Relaxed structures: Fm-3m CrN(100) on Ima2 Sr2In2O5(100)

2 cells of CrN(100) on 1 of Sr2In2O5(100), with [01-1] along [001]; the film is strained by +1.5% and +0.9% in the plane and −1.3% along its normal. The learned potential PET-MAD placed the film on the substrate, for up to three pairs of terminations. DFT then relaxed up to 6 Å on each side of the interface, with the rest of the substrate held and the rest of the film rigid, and the same atoms of each slab alone.

The interface (44 Cr, 12 In, 44 N, 30 O and 12 Sr atoms), relaxed in r2SCAN+rVV10:
142
Lattice="5.8194 0 0 0 6.0588 0 0 0 60.48" pbc="T T F"
O 2.901 3.75 6.916
In 2.843 5.621 7.251
O 2.644 0.558 8.935
O 5.486 2.569 9.127
Sr 3.045 2.961 9.31
Sr 0.003 0.275 9.607
O 1.442 4.578 10.937
O 4.338 4.659 10.949
In 5.775 3.071 11.138
In 2.863 0.038 11.282
O 1.397 1.531 11.486
O 4.327 1.492 11.567
Sr 2.935 3.174 12.903
Sr 0.026 5.915 12.903
O 5.522 3.508 13.397
O 2.612 5.58 13.397
In 3.099 0.377 15.168
O 5.189 0.711 15.168
O 2.279 2.318 15.168
In 0.189 2.652 15.168
O 5.522 3.508 16.94
O 2.612 5.58 16.94
Sr 2.935 3.174 17.434
Sr 0.026 5.915 17.434
O 4.338 1.479 18.864
O 1.429 1.55 18.864
In 2.86 0 19.132
In 5.77 3.029 19.132
O 1.429 4.509 19.399
O 4.338 4.579 19.399
Sr 0.026 0.144 20.829
Sr 2.935 2.885 20.829
O 2.612 0.479 21.323
O 5.522 2.551 21.323
In 0.189 3.407 23.095
O 2.279 3.741 23.095
O 5.189 5.347 23.095
In 3.099 5.682 23.095
O 2.612 0.479 24.866
O 5.522 2.551 24.866
Sr 0.03 0.176 25.334
Sr 2.963 2.891 25.382
O 4.377 4.619 26.707
O 1.46 4.49 26.957
In 2.867 6.057 26.986
In 5.759 2.998 27.166
O 4.299 1.48 27.255
O 1.393 1.46 27.36
Sr 5.742 5.802 28.654
Sr 2.921 3.197 28.843
O 5.407 3.464 29.222
O 3.071 5.641 29.276
In 3.214 0.603 30.926
O 2.326 2.387 31.119
N 3.767 0.74 33.024
Cr 2.211 2.347 33.006
N 0.826 0.753 33.111
Cr 5.195 2.317 33.126
N 0.811 3.81 33.168
N 3.743 3.827 33.172
Cr 2.179 5.252 33.238
Cr 5.211 5.293 33.178
N 5.295 2.28 35.119
N 5.296 5.322 35.146
Cr 0.916 0.782 35.154
Cr 3.799 0.775 35.159
N 2.375 2.284 35.164
Cr 0.901 3.781 35.192
Cr 3.806 3.795 35.164
N 2.398 5.326 35.162
N 1.016 0.776 37.233
N 3.933 0.776 37.2
Cr 2.479 2.29 37.211
Cr 5.382 2.287 37.23
N 1.018 3.804 37.244
N 3.931 3.805 37.244
Cr 2.465 5.316 37.242
Cr 5.377 5.32 37.227
Cr 1.119 0.777 39.281
Cr 4.028 0.777 39.281
N 2.574 2.292 39.281
N 5.483 2.292 39.281
Cr 1.119 3.806 39.281
Cr 4.028 3.806 39.281
N 2.574 5.321 39.281
N 5.483 5.321 39.281
N 1.224 0.777 41.326
N 4.134 0.777 41.326
Cr 2.679 2.292 41.326
Cr 5.588 2.292 41.326
N 1.224 3.806 41.326
N 4.134 3.806 41.326
Cr 2.679 5.321 41.326
Cr 5.588 5.321 41.326
Cr 1.329 0.777 43.371
Cr 4.239 0.777 43.371
N 2.784 2.292 43.371
N 5.694 2.292 43.371
Cr 1.329 3.806 43.371
Cr 4.239 3.806 43.371
N 2.784 5.321 43.371
N 5.694 5.321 43.371
N 1.435 0.777 45.416
N 4.344 0.777 45.416
Cr 2.89 2.292 45.416
Cr 5.799 2.292 45.416
N 1.435 3.806 45.416
N 4.344 3.806 45.416
Cr 2.89 5.321 45.416
Cr 5.799 5.321 45.416
Cr 1.54 0.777 47.461
Cr 4.45 0.777 47.461
N 0.085 2.292 47.461
N 2.995 2.292 47.461
Cr 1.54 3.806 47.461
Cr 4.45 3.806 47.461
N 0.085 5.321 47.461
N 2.995 5.321 47.461
N 1.646 0.777 49.505
N 4.555 0.777 49.505
Cr 0.191 2.292 49.505
Cr 3.1 2.292 49.505
N 1.646 3.806 49.505
N 4.555 3.806 49.505
Cr 0.191 5.321 49.505
Cr 3.1 5.321 49.505
Cr 1.751 0.777 51.55
Cr 4.66 0.777 51.55
N 0.296 2.292 51.55
N 3.206 2.292 51.55
Cr 1.751 3.806 51.55
Cr 4.66 3.806 51.55
N 0.296 5.321 51.55
N 3.206 5.321 51.55
N 1.856 0.777 53.595
N 4.766 0.777 53.595
Cr 0.401 2.292 53.595
Cr 3.311 2.292 53.595
N 1.856 3.806 53.595
N 4.766 3.806 53.595
Cr 0.401 5.321 53.595
Cr 3.311 5.321 53.595

The strained slab of Fm-3m CrN(100) alone (44 Cr and 44 N atoms), relaxed in r2SCAN+rVV10:
88
Lattice="5.8194 0 0 0 6.0588 0 0 0 33.6" pbc="T T F"
N 0.818 0.804 6.555
N 3.728 0.804 6.555
Cr 2.244 2.319 6.605
Cr 5.154 2.319 6.605
N 0.818 3.834 6.555
N 3.728 3.834 6.555
Cr 2.244 5.348 6.605
Cr 5.154 5.348 6.605
Cr 0.905 0.804 8.592
Cr 3.814 0.804 8.592
N 2.39 2.319 8.57
N 5.3 2.319 8.57
Cr 0.905 3.834 8.592
Cr 3.814 3.834 8.592
N 2.39 5.348 8.57
N 5.3 5.348 8.57
N 1.022 0.805 10.664
N 3.931 0.805 10.664
Cr 2.475 2.319 10.661
Cr 5.385 2.319 10.661
N 1.022 3.834 10.664
N 3.931 3.834 10.664
Cr 2.475 5.349 10.661
Cr 5.385 5.349 10.661
Cr 1.123 0.805 12.71
Cr 4.033 0.805 12.71
N 2.578 2.32 12.71
N 5.488 2.32 12.71
Cr 1.123 3.834 12.71
Cr 4.033 3.834 12.71
N 2.578 5.349 12.71
N 5.488 5.349 12.71
N 1.228 0.805 14.755
N 4.138 0.805 14.755
Cr 2.683 2.32 14.755
Cr 5.593 2.32 14.755
N 1.228 3.834 14.755
N 4.138 3.834 14.755
Cr 2.683 5.349 14.755
Cr 5.593 5.349 14.755
Cr 1.334 0.805 16.8
Cr 4.244 0.805 16.8
N 2.789 2.32 16.8
N 5.698 2.32 16.8
Cr 1.334 3.834 16.8
Cr 4.244 3.834 16.8
N 2.789 5.349 16.8
N 5.698 5.349 16.8
N 1.439 0.805 18.845
N 4.349 0.805 18.845
Cr 2.894 2.32 18.845
Cr 5.804 2.32 18.845
N 1.439 3.834 18.845
N 4.349 3.834 18.845
Cr 2.894 5.349 18.845
Cr 5.804 5.349 18.845
Cr 1.545 0.805 20.89
Cr 4.454 0.805 20.89
N 0.09 2.32 20.89
N 2.999 2.32 20.89
Cr 1.545 3.834 20.89
Cr 4.454 3.834 20.89
N 0.09 5.349 20.89
N 2.999 5.349 20.89
N 1.65 0.805 22.935
N 4.56 0.805 22.935
Cr 0.195 2.32 22.935
Cr 3.105 2.32 22.935
N 1.65 3.834 22.935
N 4.56 3.834 22.935
Cr 0.195 5.349 22.935
Cr 3.105 5.349 22.935
Cr 1.755 0.805 24.98
Cr 4.665 0.805 24.98
N 0.3 2.32 24.98
N 3.21 2.32 24.98
Cr 1.755 3.834 24.98
Cr 4.665 3.834 24.98
N 0.3 5.349 24.98
N 3.21 5.349 24.98
N 1.861 0.805 27.024
N 4.77 0.805 27.024
Cr 0.406 2.32 27.024
Cr 3.316 2.32 27.024
N 1.861 3.834 27.024
N 4.77 3.834 27.024
Cr 0.406 5.349 27.024
Cr 3.316 5.349 27.024
